Relaxed surfaces of NaSr2La5Zn16Al8 (P4/mmm)

Miller indices refer to the conventional cell with roughly a = 4.2 Å, c = 37.7 Å. A slab's termination, or an adsorbate's site, needn't be the most stable one. Unless it was free, the lattice is the bulk crystal's, which may come from another functional.

A (116) slab (32 Al, 20 La, 4 Na, 8 Sr and 64 Zn atoms, net moment 0.7 μB), relaxed in r2SCAN+rVV10 with the first 52 atoms held:
128
Lattice="6.019 0 0 0 41.3307 0 0 0 26.9743" pbc="T T F"
La 0 22.39 11.389
Al 1.505 19.259 11.541
Al 4.514 19.259 11.541
Zn 3.009 9.024 11.588
La 0 16.167 11.712
Zn 1.505 13.153 11.921
Zn 4.514 13.153 11.921
Zn 3.009 23.465 11.911
Zn 3.009 3.037 12.026
La 0 10.147 12.134
Na 3.009 30.812 12.134
Zn 3.009 17.256 12.241
Zn 1.505 7.141 12.347
Zn 4.514 7.141 12.347
Zn 3.009 38.16 12.356
La 0 4.127 12.556
Al 1.505 1.035 12.726
Al 4.514 1.035 12.726
Zn 3.009 11.27 12.679
La 0 39.234 12.878
Zn 3.009 5.267 13.109
Al 1.505 36.165 13.061
Al 4.514 36.165 13.061
Zn 0 26.19 13.234
Sr 0 33.055 13.223
Zn 3.009 40.38 13.435
Zn 0 19.929 13.539
Zn 3.009 34.12 13.74
Sr 3.009 27.254 13.751
Zn 0 13.712 13.865
Al 1.505 24.145 13.914
Al 4.514 24.145 13.914
La 3.009 21.075 14.096
Al 1.505 17.945 14.248
Al 4.514 17.945 14.248
Zn 0 7.709 14.295
La 3.009 14.852 14.419
Zn 1.505 11.838 14.628
Zn 4.514 11.838 14.628
Zn 0 22.15 14.618
Zn 0 1.723 14.733
La 3.009 8.832 14.841
Na 0 29.497 14.841
Zn 0 15.942 14.948
Zn 1.505 5.826 15.054
Zn 4.514 5.826 15.054
Zn 0 36.845 15.064
La 3.009 2.812 15.263
Zn 0 9.955 15.386
Al 1.505 41.05 15.433
Al 4.514 41.05 15.433
La 3.009 37.92 15.586
Zn 0 28.572 7.936
Sr 3.009 29.701 8.2
Zn 0 22.407 8.333
Al 1.637 26.69 8.619
Al 4.382 26.69 8.619
Zn 0 16.218 8.715
La 3.009 23.622 8.679
Al 1.641 20.531 8.887
Al 4.378 20.531 8.887
La 3.009 17.527 9.019
Zn 0 10.268 9.123
Zn 0 24.765 9.073
Zn 1.676 14.438 9.216
Zn 4.343 14.438 9.216
Na 0 32.142 9.246
La 3.009 11.504 9.433
Zn 0 18.634 9.441
Zn 0 4.209 9.493
Zn 1.619 8.397 9.63
Zn 4.4 8.397 9.63
Zn 0 39.372 9.823
La 3.009 5.411 9.851
Zn 0 12.665 9.887
Al 1.633 2.284 10.022
Al 4.386 2.284 10.022
La 3.009 40.547 10.186
Zn 0 6.569 10.298
Al 1.609 37.459 10.338
Al 4.41 37.459 10.338
Sr 3.009 34.383 10.505
Zn 0 0.387 10.62
Zn 3.009 27.591 10.672
Zn 3.009 21.246 10.952
Sr 0 28.601 11.043
Zn 0 35.535 10.995
Al 1.498 25.458 11.165
Al 4.521 25.458 11.165
Zn 3.009 15.037 11.253
Zn 0 3.942 15.721
Al 1.512 34.852 15.809
Al 4.507 34.852 15.809
Sr 3.009 31.709 15.931
Zn 3.009 24.775 15.979
Zn 0 39.063 16.022
Zn 0 32.719 16.302
Zn 3.009 18.592 16.354
Sr 0 25.927 16.47
Al 1.401 22.85 16.637
Al 4.618 22.85 16.637
Zn 3.009 12.41 16.676
La 0 19.763 16.788
Al 1.377 16.695 16.952
Al 4.642 16.695 16.952
Zn 3.009 6.314 17.087
La 0 13.568 17.123
Zn 3.009 20.938 17.151
Zn 1.391 10.583 17.344
Zn 4.628 10.583 17.344
Zn 3.009 0.345 17.533
La 0 7.475 17.541
Zn 3.009 14.77 17.481
Na 3.009 28.167 17.728
Zn 1.333 4.541 17.758
Zn 4.686 4.541 17.758
Zn 3.009 8.711 17.851
Zn 3.009 35.545 17.901
La 0 1.452 17.956
Al 1.369 39.779 18.087
Al 4.65 39.779 18.087
Zn 3.009 2.761 18.259
La 0 36.687 18.295
Al 1.372 33.62 18.356
Al 4.647 33.62 18.356
Zn 3.009 37.903 18.642
Sr 0 30.609 18.774
Zn 3.009 31.738 19.038

A (115) slab (32 Al, 20 La, 4 Na, 8 Sr and 64 Zn atoms, net moment 1 μB), relaxed in r2SCAN+rVV10 with the first 51 atoms held:
128
Lattice="6.019 0 0 3.0095 40.1074 0 0 0 27.2517" pbc="T T F"
Zn 3.009 39.549 11.716
Al 1.505 3.663 11.801
Al 4.514 3.663 11.801
La 6.019 23.751 11.815
Zn 6.019 7.912 11.897
Na 3.009 32.204 11.989
Zn 3.009 16.388 12.081
La 3.009 0.55 12.164
Al 4.514 20.637 12.178
Al 7.524 20.637 12.178
Zn 3.009 24.858 12.263
Zn 6.019 1.731 12.642
La 6.019 17.563 12.557
Al 4.514 37.607 12.553
Al 7.524 37.607 12.553
Zn 3.009 10.428 12.916
Sr 6.019 34.515 12.925
Zn 1.505 14.57 12.969
Zn 4.514 14.57 12.969
Zn 3.009 18.686 13.011
La 6.019 11.586 13.384
Zn 6.019 27.666 13.399
Zn 3.009 35.612 13.369
Zn 3.009 4.485 13.757
Zn 1.505 8.601 13.799
Zn 4.514 8.601 13.799
Sr 3.009 28.763 13.843
Zn 3.009 12.743 13.852
Zn 6.019 21.44 14.126
La 6.019 5.608 14.211
Al 4.514 25.671 14.215
Al 7.524 25.671 14.215
Zn 6.019 38.42 14.505
Al 1.505 2.534 14.59
Al 4.514 2.534 14.59
La 3.009 22.622 14.604
Zn 3.009 6.783 14.687
Na 6.019 31.075 14.779
Zn 6.019 15.259 14.871
Al 1.505 19.508 14.967
Al 4.514 19.508 14.967
La 3.009 39.528 14.954
Zn 6.019 23.729 15.052
La 3.009 16.434 15.346
Al 4.514 36.478 15.342
Al 7.524 36.478 15.342
Zn 3.009 0.601 15.432
Zn 6.019 9.299 15.705
Sr 3.009 33.386 15.714
Zn 1.505 13.441 15.758
Zn 4.514 13.441 15.758
Zn 6.019 29.699 7.95
Sr 3.009 30.84 8.143
Zn 3.009 6.523 8.352
Zn 1.31 10.621 8.462
Zn 4.708 10.622 8.461
La 6.018 7.646 8.575
Zn 6.016 23.579 8.764
Al 4.383 27.864 8.762
Al 7.654 27.864 8.763
Zn 3.009 8.914 8.978
La 3.009 24.811 9.028
Na 6.019 33.341 9.018
Zn 3.009 0.467 9.103
Al 1.365 4.712 9.098
Al 4.654 4.711 9.098
Zn 6.019 25.976 9.344
La 6.019 1.665 9.4
Al 1.638 21.75 9.445
Al 4.378 21.75 9.442
Zn 6.017 17.464 9.531
La 3.009 18.775 9.744
Zn 3.01 2.852 9.756
Al 4.414 38.706 9.755
Al 7.624 38.705 9.755
Zn 1.681 15.731 10.098
Zn 4.335 15.731 10.095
Zn 6.017 19.898 10.123
Sr 3.009 35.653 10.123
Zn 6.019 11.712 10.274
La 3.01 12.788 10.548
Zn 6.019 36.832 10.541
Zn 3.01 28.897 10.751
Zn 1.523 9.709 10.992
Zn 4.495 9.709 10.992
Zn 6.018 14.058 10.986
Zn 6.019 5.632 11.092
Sr 6.019 29.929 11.051
Al 4.521 26.799 11.385
Al 7.517 26.8 11.386
La 3.011 6.773 11.454
Zn 3.009 22.582 11.458
Zn 6.019 17.54 15.673
Zn 6.019 34.4 16.017
La 3.008 10.498 16.138
Zn 3.011 26.425 16.238
Zn 1.56 7.533 16.554
Zn 4.463 7.53 16.554
Zn 6.019 11.59 16.582
Zn 6.022 3.394 16.662
Sr 6.019 27.606 16.654
La 3.011 4.562 17.022
Zn 3.009 20.256 17.035
Al 4.614 24.542 17.023
Al 7.426 24.543 17.022
Al 1.626 1.512 17.369
Al 4.399 1.511 17.366
Zn 6.022 5.817 17.437
La 6.019 21.463 17.378
Zn 3.011 37.333 17.39
Al 4.654 18.378 17.691
Al 7.384 18.379 17.692
Zn 3.011 22.656 17.661
Na 3.009 29.959 17.741
La 6.021 38.494 17.74
Zn 3.01 14.039 17.778
Al 4.648 35.449 17.994
Al 7.393 35.448 17.995
Zn 3.014 39.744 18.004
La 6.019 15.241 18.094
Zn 3.01 16.478 18.383
Zn 3.014 7.897 18.533
Zn 1.405 12.198 18.551
Zn 4.616 12.199 18.552
Sr 6.02 32.469 18.621
Zn 3.011 33.62 18.816
La 6.022 9.052 18.885
Zn 3.01 10.311 19.192

A (112) slab (32 Al, 20 La, 4 Na, 8 Sr and 64 Zn atoms, net moment 2 μB), relaxed in r2SCAN+rVV10 with the first 50 atoms held:
128
Lattice="6.019 0 0 0 37.6617 0 0 0 27.4851" pbc="T T F"
Al 1.505 3.95 11.606
Al 4.514 3.95 11.606
Zn 3.009 13.476 11.624
Zn 0 32.589 11.669
Sr 3.009 33.757 11.859
Al 1.505 25.464 12.04
Al 4.514 25.464 12.04
Zn 0 16.156 12.058
La 3.009 17.388 12.257
Na 0 36.219 12.257
Al 1.505 9.312 12.474
Al 4.514 9.312 12.474
Zn 0 18.62 12.457
Sr 3.009 1.019 12.656
Zn 0 2.187 12.845
Zn 3.009 21.3 12.89
Al 1.505 30.825 12.908
Al 4.514 30.825 12.908
La 0 22.551 13.093
Zn 3.009 5.177 13.329
Zn 1.505 14.57 13.325
Zn 4.514 14.57 13.325
Zn 3.009 23.747 13.287
La 0 6.357 13.52
Zn 3.009 7.614 13.724
Zn 0 26.68 13.762
La 3.009 27.938 13.965
Zn 0 10.548 14.198
Zn 1.505 19.725 14.16
Zn 4.514 19.725 14.16
Zn 0 29.118 14.156
La 3.009 11.744 14.392
Al 1.505 3.469 14.577
Al 4.514 3.469 14.577
Zn 0 12.995 14.595
Zn 3.009 32.108 14.64
Sr 0 33.276 14.829
Zn 3.009 15.675 15.028
Al 1.505 24.983 15.011
Al 4.514 24.983 15.011
La 0 16.907 15.228
Na 3.009 35.738 15.228
Al 1.505 8.831 15.445
Al 4.514 8.831 15.445
Zn 3.009 18.139 15.427
Sr 0 0.538 15.626
Zn 3.009 1.706 15.816
Zn 0 20.819 15.861
Al 1.505 30.345 15.879
Al 4.514 30.345 15.879
Zn 0 27.707 8.002
La 3.009 28.905 8.102
Zn 0 30.144 8.216
Zn 0 11.576 8.419
La 3.009 12.827 8.533
Zn 0 14.075 8.569
Zn 1.358 20.41 8.571
Zn 4.661 20.41 8.571
Sr 0 33.834 8.568
Zn 3.009 32.993 8.813
Al 1.586 4.357 8.88
Al 4.433 4.357 8.88
Zn 3.009 16.284 9.044
La 0 17.501 9.149
Al 1.627 26.048 9.099
Al 4.392 26.048 9.099
Na 3.009 36.531 9.119
Zn 3.009 18.766 9.398
Al 1.631 9.881 9.529
Al 4.388 9.881 9.529
Sr 0 1.433 9.673
Zn 3.009 2.447 9.837
Zn 0 21.913 10.037
La 3.009 23.125 10.048
Al 1.496 31.237 9.982
Al 4.523 31.237 9.982
Zn 0 24.366 10.19
Zn 0 5.772 10.298
Zn 1.432 14.957 10.417
Zn 4.587 14.957 10.417
La 3.009 6.919 10.519
Zn 0 8.211 10.641
Zn 3.009 27.215 10.918
La 0 28.431 11.089
Zn 1.57 20.15 11.171
Zn 4.449 20.15 11.171
Zn 3.009 29.612 11.229
Zn 3.009 11.07 11.347
La 0 12.185 11.472
La 3.009 22.11 16.013
Zn 0 23.225 16.138
Zn 0 4.682 16.256
Zn 1.44 14.145 16.314
Zn 4.579 14.145 16.314
La 3.009 5.864 16.397
Zn 0 7.08 16.567
Zn 3.009 26.084 16.844
La 0 27.376 16.966
Zn 1.577 19.338 17.068
Zn 4.442 19.338 17.068
Zn 3.009 28.523 17.187
Zn 3.009 9.929 17.295
La 0 11.17 17.437
Zn 3.009 12.382 17.448
Al 1.514 3.058 17.503
Al 4.505 3.058 17.503
Zn 0 31.848 17.648
Sr 3.009 32.862 17.812
Al 1.378 24.414 17.956
Al 4.641 24.414 17.956
Zn 0 15.529 18.087
La 3.009 16.794 18.337
Al 1.382 8.247 18.386
Al 4.637 8.247 18.386
Zn 0 18.011 18.441
Na 0 35.425 18.366
Al 1.423 29.938 18.605
Al 4.596 29.938 18.605
Zn 0 1.302 18.672
Sr 3.009 0.461 18.917
Zn 1.651 13.885 18.914
Zn 4.368 13.885 18.914
Zn 3.009 20.22 18.916
La 0 21.468 18.953
Zn 3.009 22.719 19.067
Zn 3.009 4.151 19.269
La 0 5.39 19.383
Zn 3.009 6.588 19.483
